Relaxed surfaces of PtNi7S32Ga16 (C2/m)

Miller indices refer to the conventional cell with roughly a = 12.6 Å, b = 14.4 Å, c = 12.0 Å, beta = 90.0°. A slab's termination, or an adsorbate's site, needn't be the most stable one. Unless it was free, the lattice is the bulk crystal's, which may come from another functional.

A (001) slab (32 Ga, 14 Ni, 2 Pt and 64 S atoms), relaxed in r2SCAN+rVV10:
112
Lattice="12.6145 0 0 0 14.4169 0 0 0 23.3198" pbc="T T F"
S 8.222 0 7.095
S 1.915 7.208 7.095
S 5.152 1.803 7.24
S 11.476 1.806 7.239
S 5.168 5.403 7.239
S 11.46 5.406 7.24
S 5.168 9.014 7.239
S 11.46 9.011 7.24
S 5.152 12.614 7.24
S 11.476 12.611 7.239
S 2.015 0 7.276
S 2.003 3.58 7.285
S 8.31 3.628 7.285
S 8.322 7.208 7.276
S 2.003 10.837 7.285
S 8.31 10.789 7.285
Ga 10.31 0 8.153
Ga 7.259 1.787 8.238
Ga 0.952 5.421 8.238
Ga 4.003 7.208 8.153
Ga 0.952 8.996 8.238
Ga 7.259 12.63 8.238
Ga 4.122 0 8.287
Ga 0.935 1.776 8.313
Ga 4.117 3.603 8.277
Ga 10.424 3.605 8.277
Ga 7.242 5.432 8.313
Ga 10.43 7.208 8.287
Ga 7.242 8.984 8.313
Ga 4.117 10.813 8.277
Ga 10.424 10.812 8.277
Ga 0.935 12.641 8.313
S 10.224 0 10.309
S 3.917 7.208 10.309
S 7.289 1.82 10.442
S 0.982 5.389 10.442
S 0.982 9.028 10.442
S 7.289 12.597 10.442
S 4.207 0 10.486
S 1.081 1.767 10.536
S 4.183 3.624 10.472
S 10.49 3.585 10.472
S 7.388 5.442 10.536
S 10.514 7.208 10.486
S 7.388 8.975 10.536
S 4.183 10.793 10.472
S 10.49 10.832 10.472
S 1.081 12.65 10.536
Ni 9.363 1.793 11.601
Ni 3.056 5.415 11.601
Ni 3.056 9.002 11.601
Ni 9.363 12.624 11.601
Pt 0 0 11.66
Ni 6.307 0 11.66
Ni 3.252 1.793 11.719
Ni 0 3.605 11.66
Ni 6.307 3.603 11.66
Ni 9.559 5.415 11.719
Ni 0 7.208 11.66
Pt 6.307 7.208 11.66
Ni 9.559 9.002 11.719
Ni 0 10.811 11.66
Ni 6.307 10.814 11.66
Ni 3.252 12.624 11.719
S 8.408 0 12.834
S 11.533 1.767 12.784
S 2.124 3.585 12.848
S 8.431 3.624 12.848
S 5.226 5.442 12.784
S 2.101 7.208 12.834
S 5.226 8.975 12.784
S 2.124 10.832 12.848
S 8.431 10.793 12.848
S 11.533 12.65 12.784
S 5.325 1.82 12.878
S 11.633 5.389 12.878
S 11.633 9.028 12.878
S 5.325 12.597 12.878
S 2.391 0 13.011
S 8.698 7.208 13.011
Ga 8.492 0 15.033
Ga 11.68 1.776 15.007
Ga 2.191 3.605 15.043
Ga 8.498 3.603 15.043
Ga 5.373 5.432 15.007
Ga 2.185 7.208 15.033
Ga 5.373 8.984 15.007
Ga 2.191 10.812 15.043
Ga 8.498 10.813 15.043
Ga 11.68 12.641 15.007
Ga 5.355 1.787 15.082
Ga 11.663 5.421 15.082
Ga 11.663 8.996 15.082
Ga 5.355 12.63 15.082
Ga 2.304 0 15.167
Ga 8.612 7.208 15.167
S 10.599 0 16.043
S 4.304 3.628 16.035
S 10.611 3.58 16.035
S 4.292 7.208 16.043
S 4.304 10.789 16.035
S 10.611 10.837 16.035
S 1.139 1.806 16.081
S 7.462 1.803 16.08
S 1.155 5.406 16.08
S 7.446 5.403 16.081
S 1.155 9.011 16.08
S 7.446 9.014 16.081
S 1.139 12.611 16.081
S 7.462 12.614 16.08
S 4.393 0 16.224
S 10.7 7.208 16.224
